Relaxed structures from a DFT study of the Σ41 (443)[1-10] symmetric tilt grain boundary in bcc W

They can include metastable forms and reference structures, such as a clean host or a free molecule. Learned potentials proposed many of the starting structures, and made any amorphous part.

One form of the boundary (W106), relaxed in r2SCAN:
106
Lattice="4.4816 0 0 -2.2408 14.3482 0 0 0 26.8485" pbc="T T T"
W 2.241 5.146 0.257
W 0 14.269 0.469
W 0 9.037 0.702
W 0 3.741 0.982
W 2.241 12.886 1.201
W 2.241 7.629 1.481
W 2.241 2.348 1.728
W 0 11.484 1.933
W 0 6.194 2.192
W 0 0.963 2.49
W 2.241 10.099 2.685
W 2.241 4.796 2.96
W 0 13.925 3.214
W 0 8.684 3.387
W 0 3.37 3.725
W 2.241 12.545 3.957
W 2.241 7.283 4.151
W 2.241 2.003 4.493
W 0 11.145 4.6
W 0 5.857 4.839
W 0 0.573 5.305
W 2.241 9.806 5.478
W 2.241 4.457 5.663
W 0 8.316 5.949
W 0 13.562 5.869
W 0 3.032 6.505
W 2.241 7.034 6.958
W 0 10.858 7.144
W 2.241 1.768 7.214
W 0 5.565 7.35
W 2.241 12.277 7.532
W 2.241 4.453 8.52
W 0 8.421 8.453
W 0 13.666 8.474
W 2.241 9.84 8.946
W 0 0.829 8.976
W 0 6.04 9.716
W 0 11.281 9.715
W 2.241 2.146 9.886
W 2.241 7.442 10.25
W 2.241 12.68 10.384
W 0 3.524 10.623
W 0 8.843 11.014
W 0 14.087 11.124
W 2.241 4.942 11.409
W 2.241 10.256 11.682
W 0 1.118 11.868
W 0 6.365 12.245
W 0 11.649 12.421
W 2.241 2.504 12.622
W 2.241 7.788 12.94
W 2.241 13.049 13.131
W 0 3.893 13.385
W 0 9.202 13.681
W 2.241 0.079 13.893
W 2.241 5.311 14.126
W 2.241 10.607 14.406
W 0 1.463 14.625
W 0 6.719 14.905
W 0 12 15.152
W 2.241 2.864 15.357
W 2.241 8.155 15.617
W 2.241 13.385 15.915
W 0 4.249 16.11
W 0 9.552 16.385
W 2.241 0.423 16.639
W 2.241 5.664 16.812
W 2.241 10.979 17.149
W 0 1.803 17.381
W 0 7.065 17.575
W 0 12.345 17.918
W 2.241 3.203 18.025
W 2.241 8.491 18.264
W 2.241 13.775 18.729
W 0 4.542 18.902
W 0 9.891 19.088
W 2.241 0.786 19.293
W 2.241 6.032 19.373
W 2.241 11.316 19.929
W 0 7.314 20.383
W 2.241 3.49 20.569
W 0 12.58 20.638
W 2.241 8.783 20.774
W 0 2.071 20.956
W 2.241 0.682 21.899
W 2.241 5.927 21.877
W 0 9.896 21.944
W 0 4.508 22.37
W 2.241 13.52 22.4
W 2.241 3.068 23.14
W 2.241 8.308 23.141
W 0 12.202 23.311
W 0 6.906 23.674
W 0 1.668 23.808
W 2.241 10.824 24.047
W 2.241 5.505 24.438
W 2.241 0.261 24.549
W 0 9.407 24.833
W 0 4.092 25.106
W 2.241 13.23 25.292
W 2.241 7.984 25.669
W 2.241 2.699 25.846
W 0 11.844 26.046
W 0 6.56 26.364
W 0 1.299 26.555
W 2.241 10.455 26.81

One form of the boundary (W102), relaxed in r2SCAN:
102
Lattice="4.4816 0 0 -2.2408 14.3482 0 0 0 25.8555" pbc="T T T"
W 0.966 8.55 0.029
W 0.968 3.267 0.228
W -1.266 12.409 0.54
W 3.204 7.146 0.743
W 3.213 1.86 1
W 0.974 11.015 1.296
W 0.968 5.733 1.46
W 0.981 0.48 1.764
W -1.271 9.611 1.998
W 3.208 4.314 2.137
W 0.98 13.439 2.55
W 0.967 8.214 2.746
W 0.962 2.91 2.973
W -1.257 12.064 3.286
W 3.214 6.795 3.392
W 3.229 1.49 3.754
W 0.973 10.667 4.046
W 0.961 5.384 4.152
W 0.992 0.128 4.514
W -1.279 9.248 4.641
W 3.188 3.982 4.679
W 1.018 7.805 5.542
W 1.02 13.102 5.462
W 1.111 2.475 5.868
W 3.252 6.396 5.925
W -1.224 11.673 5.899
W 3.495 3.708 7.065
W -1.007 8.975 7.162
W -1.024 14.259 7.214
W 1.244 5.152 7.466
W 1.238 10.364 7.55
W 3.472 1.195 7.905
W -0.94 6.504 8.417
W -0.968 11.78 8.485
W 1.26 2.631 8.753
W 1.285 7.938 8.974
W 1.263 13.157 9.147
W 3.504 4.033 9.577
W -0.972 9.334 9.726
W 1.254 0.207 9.929
W 1.279 5.456 10.255
W 1.273 10.737 10.409
W 3.502 1.573 10.711
W -0.963 6.854 11.009
W -0.972 12.125 11.177
W 1.266 2.987 11.48
W 1.274 8.272 11.684
W 1.264 13.513 11.925
W 3.512 4.381 12.238
W -0.966 9.68 12.403
W 1.264 0.558 12.701
W 1.275 5.798 12.957
W 1.272 11.081 13.156
W 3.507 1.939 13.467
W -0.964 7.202 13.67
W -0.972 12.488 13.928
W 1.266 3.334 14.223
W 1.273 8.615 14.388
W 1.26 13.868 14.692
W 3.512 4.738 14.926
W -0.967 10.034 15.065
W 1.261 0.91 15.478
W 1.274 6.134 15.674
W 1.279 11.438 15.9
W 3.498 2.284 16.213
W -0.973 7.554 16.319
W -0.988 12.858 16.682
W 1.267 3.681 16.973
W 1.28 8.965 17.08
W 1.249 14.22 17.442
W 3.52 5.1 17.569
W -0.948 10.366 17.607
W 1.22 1.246 18.39
W 1.223 6.543 18.47
W 3.465 2.676 18.827
W 1.13 11.873 18.796
W -1.011 7.952 18.853
W -1.254 10.64 19.992
W 3.265 0.09 20.141
W 3.247 5.374 20.09
W 0.996 9.196 20.394
W 1.002 3.985 20.477
W -1.231 13.153 20.833
W 3.18 7.844 21.344
W 3.209 2.568 21.413
W 0.981 11.717 21.681
W 0.956 6.41 21.902
W 0.978 1.191 22.075
W -1.264 10.315 22.505
W 3.212 5.014 22.654
W 0.987 14.141 22.857
W 0.962 8.892 23.183
W 0.968 3.611 23.337
W -1.261 12.775 23.639
W 3.204 7.494 23.937
W 3.213 2.223 24.105
W 0.975 11.362 24.407
W 0.967 6.077 24.611
W 0.977 0.835 24.852
W -1.272 9.967 25.166
W 3.207 4.668 25.331
W 0.977 13.79 25.628

One form of the boundary (W100), relaxed in r2SCAN:
100
Lattice="4.4816 0 0 -2.2408 14.3482 0 0 0 25.3526" pbc="T T T"
W 0.169 13.063 0.028
W 0.163 7.83 0.284
W 0.165 2.609 0.478
W 2.407 11.648 0.799
W 2.398 6.445 1.033
W 2.404 1.196 1.223
W 0.156 10.256 1.543
W 0.161 5.052 1.732
W -2.073 14.119 1.91
W 2.396 8.869 2.312
W 2.405 3.662 2.484
W 0.175 12.702 2.753
W 0.149 7.495 3.041
W 0.158 2.25 3.143
W 2.387 11.276 3.532
W 2.4 6.1 3.787
W 2.413 0.839 3.916
W 0.142 9.91 4.282
W 0.169 4.688 4.386
W -2.051 13.782 4.44
W 2.352 8.531 5.223
W 2.349 3.255 5.304
W 0.012 12.276 5.621
W 0.112 1.85 5.68
W 0.115 7.101 5.659
W 2.094 13.516 6.816
W -0.126 4.433 6.924
W -0.107 9.694 6.971
W 2.105 0.618 7.21
W 2.112 5.818 7.329
W 2.118 10.989 7.647
W -0.192 1.978 8.174
W -0.165 7.225 8.254
W -0.154 12.432 8.488
W 2.063 3.405 8.747
W 2.085 8.599 8.913
W 2.084 13.85 9.315
W -0.16 4.791 9.506
W -0.147 10.001 9.672
W 2.07 0.932 9.999
W 2.076 6.182 10.202
W 2.086 11.374 10.436
W -0.17 2.333 10.776
W -0.161 7.562 10.954
W -0.161 12.795 11.193
W 2.076 3.74 11.479
W 2.084 8.952 11.672
W 2.075 14.21 11.951
W -0.164 5.135 12.227
W -0.162 10.346 12.422
W 2.072 1.285 12.704
W 2.078 6.518 12.96
W 2.075 11.739 13.154
W -0.166 2.7 13.475
W -0.158 7.903 13.709
W -0.163 13.152 13.9
W 2.085 4.092 14.219
W 2.079 9.297 14.408
W 4.314 0.23 14.586
W -0.155 5.48 14.989
W -0.165 10.686 15.161
W 2.066 1.646 15.43
W 2.092 6.853 15.717
W 2.082 12.098 15.819
W -0.146 3.072 16.208
W -0.16 8.248 16.463
W -0.172 13.509 16.593
W 2.099 4.438 16.959
W 4.292 0.566 17.116
W 2.072 9.661 17.062
W -0.111 5.817 17.899
W -0.108 11.093 17.981
W 2.229 2.073 18.298
W 2.126 7.247 18.335
W 2.129 12.498 18.356
W 0.147 0.832 19.492
W 2.348 4.654 19.648
W 2.367 9.916 19.6
W 0.135 13.73 19.886
W 0.129 8.53 20.005
W 0.123 3.359 20.324
W 2.406 7.123 20.93
W 2.433 12.371 20.85
W 2.394 1.916 21.164
W 0.177 10.944 21.423
W 0.155 5.75 21.589
W 0.157 0.498 21.992
W 2.4 9.557 22.182
W 2.387 4.348 22.348
W 0.171 13.416 22.675
W 0.165 8.166 22.878
W 0.155 2.975 23.113
W 2.411 12.015 23.452
W 2.402 6.787 23.63
W 2.401 1.553 23.869
W 0.164 10.608 24.155
W 0.157 5.396 24.348
W 0.166 0.139 24.627
W 2.405 9.213 24.903
W 2.403 4.003 25.099

One form of the boundary (W198), relaxed in r2SCAN:
198
Lattice="8.9633 0 0 -2.2408 14.3482 0 0 0 25.1059" pbc="T T T"
W 0.161 13.208 0.073
W 4.676 13.201 0.093
W 0.176 7.948 0.3
W 4.66 7.949 0.307
W 0.182 2.716 0.496
W 4.66 2.729 0.512
W 6.905 11.804 0.849
W 2.422 11.789 0.856
W 2.422 6.556 1.042
W 6.907 6.559 1.04
W 2.412 1.312 1.277
W 6.916 1.313 1.276
W 0.18 10.401 1.582
W 4.663 10.398 1.589
W 0.181 5.167 1.755
W 4.667 5.17 1.759
W -2.058 14.248 2.049
W 2.423 14.247 2.035
W 2.417 9.001 2.34
W 6.897 9.011 2.335
W 2.42 3.766 2.506
W 6.903 3.771 2.503
W 0.17 12.843 2.803
W 4.663 12.844 2.816
W 0.176 7.608 3.035
W 4.665 7.609 3.04
W 0.183 2.363 3.189
W 4.668 2.354 3.198
W 2.414 11.422 3.575
W 6.894 11.444 3.578
W 2.423 6.217 3.781
W 6.902 6.227 3.782
W 2.416 0.954 4.006
W 6.929 0.958 4
W 0.152 10.058 4.324
W 4.659 10.064 4.341
W 0.172 4.823 4.454
W 4.657 4.82 4.459
W 2.406 13.887 4.653
W -2.062 13.869 4.784
W 2.417 8.638 5.081
W 6.894 8.682 5.088
W 2.437 3.407 5.223
W 6.909 3.425 5.219
W 0.12 12.478 5.537
W 4.693 12.495 5.548
W 0.177 7.263 5.7
W 4.673 7.265 5.711
W 0.204 2.018 5.756
W 4.688 1.997 5.777
W 2.367 11.005 6.354
W 6.867 11.166 6.495
W 2.375 5.836 6.622
W 6.849 5.848 6.627
W 6.885 0.592 6.834
W 2.238 0.538 6.955
W 4.61 4.443 7.018
W 0.129 4.463 7.014
W 0.104 9.707 6.969
W 4.622 9.725 6.994
W 2.381 13.565 7.106
W 4.33 1.822 8.236
W -0.119 1.866 8.185
W -0.126 7.09 8.267
W 4.344 7.075 8.269
W 4.399 12.291 8.335
W -0.07 12.355 8.329
W 6.582 3.243 8.592
W 2.121 3.28 8.614
W 2.114 8.51 8.677
W 6.586 8.458 8.7
W 6.606 13.673 9.017
W 4.288 4.642 9.541
W -0.192 4.655 9.531
W 2.011 13.739 9.465
W -0.164 9.909 9.597
W 4.305 9.877 9.624
W 2.03 0.801 9.949
W 6.579 0.76 9.882
W 2.057 6.064 10.125
W 6.541 6.06 10.117
W 6.554 11.28 10.268
W 2.074 11.24 10.372
W -0.175 2.188 10.71
W 4.314 2.201 10.761
W -0.167 7.459 10.861
W 4.31 7.453 10.867
W -0.205 12.671 11.106
W 4.325 12.678 11.078
W 2.053 3.613 11.419
W 6.546 3.602 11.405
W 2.062 8.835 11.573
W 6.546 8.85 11.56
W 6.542 14.061 11.847
W 2.061 14.086 11.97
W -0.184 4.995 12.166
W 4.301 5.003 12.172
W -0.186 10.229 12.319
W 4.314 10.229 12.328
W 2.047 1.147 12.646
W 6.562 1.14 12.626
W 2.063 6.399 12.86
W 6.546 6.4 12.853
W 6.54 11.632 13.049
W 2.062 11.619 13.065
W -0.182 2.545 13.402
W 4.301 2.559 13.409
W -0.184 7.79 13.592
W 4.301 7.792 13.595
W -0.193 13.035 13.829
W 4.31 13.036 13.83
W 6.543 3.948 14.135
W 2.06 3.95 14.142
W 2.056 9.179 14.312
W 6.541 9.181 14.308
W 4.3 0.102 14.588
W 8.781 0.101 14.602
W -0.175 5.337 14.888
W 4.305 5.347 14.893
W -0.18 10.577 15.056
W 4.303 10.582 15.059
W 2.059 1.504 15.369
W 6.553 1.505 15.356
W 2.058 6.739 15.593
W 6.546 6.74 15.588
W 6.539 11.986 15.742
W 2.054 11.994 15.75
W -0.171 2.904 16.13
W 4.308 2.926 16.128
W -0.18 8.121 16.335
W 4.299 8.131 16.334
W -0.206 13.39 16.553
W 4.307 13.395 16.559
W 2.064 4.284 16.894
W 6.571 4.29 16.877
W 2.066 9.528 17.012
W 6.551 9.525 17.007
W 4.317 0.461 17.206
W 8.785 0.479 17.337
W -0.171 5.666 17.641
W 4.305 5.71 17.634
W -0.186 10.923 17.772
W 4.286 10.941 17.776
W 2.03 1.853 18.101
W 6.603 1.87 18.09
W 2.05 7.083 18.264
W 6.545 7.086 18.253
W 6.518 12.33 18.309
W 2.034 12.351 18.329
W 4.355 3.343 18.907
W -0.144 3.183 19.048
W -0.126 8.5 19.18
W 4.348 8.512 19.175
W -0.163 13.756 19.387
W 2.1 4.623 19.547
W 6.619 4.641 19.522
W 4.485 13.81 19.508
W 2.113 9.905 19.571
W 6.594 9.885 19.567
W 4.341 0.784 19.659
W 6.841 12.482 20.738
W 2.378 7.273 20.822
W 6.849 7.258 20.82
W 2.392 12.527 20.789
W 6.793 1.993 20.881
W 2.323 2.057 20.888
W 0.141 11.105 21.145
W 4.608 5.839 21.23
W 4.601 11.068 21.166
W 0.136 5.89 21.253
W 0.116 0.675 21.57
W 4.711 0.61 22.018
W 2.435 9.706 22.094
W 6.915 9.694 22.083
W 6.886 4.44 22.15
W 2.417 4.471 22.177
W 0.144 13.588 22.435
W 4.693 13.547 22.502
W 0.182 8.288 22.67
W 4.665 8.284 22.678
W 0.168 3.068 22.821
W 4.648 3.108 22.925
W 2.408 12.147 23.313
W 6.898 12.16 23.263
W 2.413 6.895 23.42
W 6.889 6.889 23.414
W 2.397 1.67 23.631
W 6.928 1.678 23.659
W 0.177 10.746 23.958
W 4.669 10.735 23.972
W 0.176 5.498 24.113
W 4.66 5.513 24.126
W 0.181 0.287 24.399
W 4.661 0.262 24.523
W 2.421 9.345 24.725
W 6.906 9.353 24.719
W 2.409 4.12 24.881
W 6.908 4.12 24.872

One form of the boundary (W100), relaxed in r2SCAN:
100
Lattice="4.4816 0 0 -2.2408 14.3482 0 0 0 25.3668" pbc="T T T"
W 2.389 10.476 0.002
W 2.383 5.266 0.19
W 2.392 0.001 0.485
W 0.145 9.083 0.74
W 0.145 3.87 0.949
W 2.393 12.925 1.231
W 2.387 7.698 1.469
W 2.39 2.466 1.675
W 0.148 11.508 2.004
W 0.145 6.316 2.211
W 0.147 1.063 2.434
W 2.379 10.125 2.75
W 2.383 4.928 2.92
W 0.15 13.979 3.117
W 0.145 8.735 3.501
W 0.147 3.532 3.666
W 2.398 12.567 3.955
W 2.389 7.365 4.187
W 2.383 2.123 4.335
W 0.124 11.108 4.773
W 0.124 5.999 5.028
W 0.156 0.721 5.131
W 2.384 4.543 5.535
W 2.35 9.792 5.465
W 0.172 13.639 5.634
W 0.094 3.186 6.519
W 2.171 7.039 6.76
W 2.244 12.241 6.813
W 2.327 1.797 6.866
W -0.088 8.452 7.176
W -0.161 13.614 8.028
W 2.121 4.552 8.092
W 2.124 9.802 8.16
W 4.353 0.723 8.448
W -0.124 5.939 8.602
W -0.124 11.144 8.912
W 2.069 2.115 9.35
W 2.115 7.368 9.384
W 2.086 12.565 9.705
W -0.158 3.534 9.947
W -0.133 8.731 10.118
W -0.148 13.989 10.53
W 2.096 4.92 10.699
W 2.106 10.129 10.889
W -0.155 1.067 11.209
W -0.139 6.313 11.385
W -0.145 11.509 11.655
W 2.087 2.473 11.972
W 2.098 7.695 12.146
W 2.093 12.93 12.409
W -0.148 3.873 12.685
W -0.142 9.082 12.874
W 2.09 -0.001 13.168
W 2.096 5.265 13.423
W 2.096 10.478 13.633
W -0.152 1.423 13.915
W -0.146 6.65 14.153
W -0.149 11.882 14.358
W 2.093 2.84 14.687
W 2.096 8.033 14.895
W 2.094 13.285 15.117
W -0.138 4.223 15.434
W -0.142 9.42 15.604
W 2.091 0.369 15.801
W 2.096 5.613 16.185
W 2.094 10.816 16.349
W -0.157 1.781 16.638
W -0.149 6.983 16.871
W -0.143 12.225 17.018
W 2.116 3.24 17.456
W 2.117 8.349 17.711
W 2.085 13.627 17.814
W -0.109 4.556 18.149
W -0.144 9.805 18.218
W 2.069 0.709 18.318
W 2.147 11.162 19.203
W 0.07 7.309 19.443
W -0.004 2.108 19.496
W -0.086 12.551 19.549
W 2.329 5.896 19.86
W 2.402 0.734 20.711
W 0.117 4.546 20.843
W 0.12 9.796 20.775
W -2.112 13.625 21.131
W 2.365 8.409 21.286
W 2.365 3.205 21.595
W 0.172 12.233 22.033
W 0.126 6.98 22.067
W 0.154 1.783 22.388
W 2.399 10.815 22.63
W 2.373 5.617 22.802
W 2.389 0.359 23.213
W 0.144 9.428 23.382
W 0.135 4.219 23.573
W 2.396 13.282 23.893
W 2.38 8.035 24.068
W 2.386 2.84 24.338
W 0.154 11.875 24.655
W 0.142 6.653 24.83
W 0.148 1.418 25.092

The cleaved cell (W106), relaxed in r2SCAN:
106
Lattice="4.4816 0 0 -2.2408 14.3482 0 0 0 39.8485" pbc="T T F"
W 0.001 8.54 7.054
W 0.001 13.802 7.283
W 2.242 4.701 7.507
W 2.242 9.907 7.639
W 0.001 0.785 7.897
W 0.001 6.044 8.099
W 0.001 11.321 8.312
W 2.242 2.209 8.539
W 2.242 7.456 8.646
W 2.242 12.676 8.943
W 0.001 3.543 9.128
W 0.001 8.849 9.516
W 0.001 14.096 9.77
W 2.242 4.992 9.982
W 2.242 10.24 10.225
W 0.001 1.127 10.488
W 0.001 6.381 10.704
W 0.001 11.647 10.987
W 2.242 2.539 11.202
W 2.242 7.797 11.463
W 2.242 13.036 11.737
W 0.001 3.927 11.961
W 0.001 9.198 12.237
W 2.242 0.083 12.511
W 2.242 5.338 12.693
W 2.242 10.605 12.983
W 0.001 1.478 13.226
W 0.001 6.735 13.445
W 0.001 12.006 13.741
W 2.242 2.888 13.94
W 2.242 8.158 14.164
W 2.242 13.388 14.505
W 0.001 4.266 14.682
W 0.001 9.548 14.944
W 2.242 0.43 15.222
W 2.242 5.681 15.362
W 2.242 10.973 15.715
W 0.001 1.816 15.956
W 0.001 7.074 16.123
W 0.001 12.338 16.488
W 2.242 3.215 16.592
W 2.242 8.493 16.826
W 2.242 13.77 17.293
W 0.001 4.563 17.46
W 0.001 9.89 17.654
W 2.242 0.777 17.867
W 2.242 6.039 17.933
W 2.242 11.32 18.5
W 0.001 7.319 18.948
W 2.242 3.486 19.136
W 0.001 12.58 19.221
W 2.242 8.79 19.344
W 0.001 2.062 19.54
W 2.242 5.932 20.433
W 2.242 0.685 20.467
W 0.001 9.892 20.513
W 0.001 4.508 20.921
W 2.242 13.494 20.924
W 2.242 3.072 21.704
W 2.242 8.298 21.714
W 0.001 12.193 21.883
W 0.001 6.898 22.246
W 0.001 1.665 22.368
W 2.242 10.808 22.623
W 2.242 5.498 23.004
W 2.242 0.248 23.106
W 0.001 9.388 23.406
W 0.001 4.091 23.671
W 2.242 13.215 23.859
W 2.242 7.973 24.25
W 2.242 2.696 24.404
W 0.001 11.826 24.617
W 0.001 6.557 24.938
W 0.001 1.292 25.098
W 2.242 10.435 25.372
W 2.242 5.149 25.667
W 0.001 14.265 25.857
W 0.001 9.031 26.138
W 0.001 3.746 26.377
W 2.242 12.867 26.597
W 2.242 7.62 26.906
W 2.242 2.349 27.104
W 0.001 11.465 27.334
W 0.001 6.199 27.621
W 0.001 0.951 27.858
W 2.242 10.063 28.118
W 2.242 4.804 28.374
W 0.001 13.913 28.609
W 0.001 8.666 28.884
W 0.001 3.392 29.12
W 2.242 12.5 29.351
W 2.242 7.25 29.629
W 2.242 2.008 29.84
W 0.001 11.119 30.075
W 0.001 5.857 30.331
W 0.001 0.567 30.686
W 2.242 9.692 30.923
W 2.242 4.465 31.189
W 0.001 13.584 31.287
W 0.001 8.335 31.548
W 0.001 3.056 31.731
W 2.242 12.164 31.942
W 2.242 6.914 32.208
W 2.242 1.716 32.319
W 0.001 10.832 32.555
W 0.001 5.545 32.795

The cleaved cell (W106), relaxed in r2SCAN:
106
Lattice="4.4816 0 0 -2.2408 14.3482 0 0 0 39.8485" pbc="T T F"
W -0.011 11.029 6.712
W 2.23 12.358 7.342
W -0.012 3.317 7.655
W -0.011 8.549 7.818
W -0.011 13.774 8.028
W 2.229 4.654 8.238
W 2.23 9.901 8.413
W -0.011 0.8 8.677
W -0.012 6.061 8.898
W -0.011 11.332 9.17
W 2.229 2.191 9.284
W 2.229 7.414 9.492
W 2.229 12.696 9.91
W -0.012 3.596 10.126
W -0.012 8.862 10.353
W -0.011 14.104 10.636
W 2.229 4.996 10.832
W 2.229 10.254 11.12
W -0.012 1.145 11.362
W -0.012 6.411 11.567
W -0.011 11.661 11.912
W 2.229 2.548 12.094
W 2.229 7.806 12.318
W 2.229 13.06 12.643
W -0.012 3.949 12.851
W -0.012 9.213 13.102
W 2.229 0.113 13.373
W 2.229 5.36 13.556
W 2.229 10.609 13.856
W -0.012 1.499 14.109
W -0.012 6.764 14.301
W -0.011 12.018 14.618
W 2.228 2.903 14.811
W 2.229 8.174 15.035
W 2.229 13.404 15.379
W -0.013 4.289 15.545
W -0.011 9.567 15.815
W 2.229 0.448 16.103
W 2.228 5.7 16.229
W 2.23 10.995 16.596
W -0.013 1.836 16.832
W -0.012 7.094 16.994
W -0.01 12.363 17.374
W 2.226 3.243 17.462
W 2.23 8.515 17.695
W 2.23 13.8 18.198
W -0.012 4.575 18.345
W -0.01 9.909 18.53
W 2.231 0.817 18.741
W 2.227 6.063 18.799
W 2.233 11.331 19.384
W -0.009 7.335 19.803
W 2.251 3.506 20.006
W -0.005 12.593 20.089
W 2.232 8.797 20.215
W 0.01 2.077 20.4
W 2.255 0.687 21.333
W 2.254 5.938 21.298
W 0.003 9.893 21.388
W 0.014 4.527 21.8
W 2.253 13.526 21.842
W 2.254 3.081 22.572
W 2.257 8.313 22.585
W 0.014 12.202 22.755
W 0.016 6.919 23.118
W 0.014 1.681 23.239
W 2.255 10.824 23.501
W 2.256 5.517 23.874
W 2.255 0.266 23.985
W 0.015 9.41 24.284
W 0.015 4.11 24.536
W 2.255 13.234 24.717
W 2.256 7.994 25.12
W 2.256 2.714 25.27
W 0.014 11.85 25.489
W 0.015 6.576 25.801
W 0.015 1.305 25.967
W 2.256 10.47 26.255
W 2.256 5.172 26.533
W 0.015 14.27 26.727
W 0.015 9.045 27.002
W 0.015 3.77 27.247
W 2.256 12.881 27.487
W 2.256 7.642 27.758
W 2.256 2.367 27.953
W 0.015 11.481 28.254
W 0.015 6.22 28.517
W 0.015 0.968 28.729
W 2.256 10.089 28.992
W 2.256 4.828 29.248
W 0.015 13.921 29.486
W 0.015 8.674 29.736
W 0.015 3.416 29.975
W 2.256 12.506 30.351
W 2.256 7.299 30.473
W 2.256 2.043 30.688
W 0.015 11.114 30.95
W 0.015 5.864 31.292
W 0.015 0.622 31.44
W 2.256 9.767 31.617
W 2.256 4.519 31.91
W 0.015 13.617 32.03
W 0.015 8.343 32.306
W 0.015 3.072 32.549
W 2.256 7.005 32.953
W 2.256 1.743 33.137
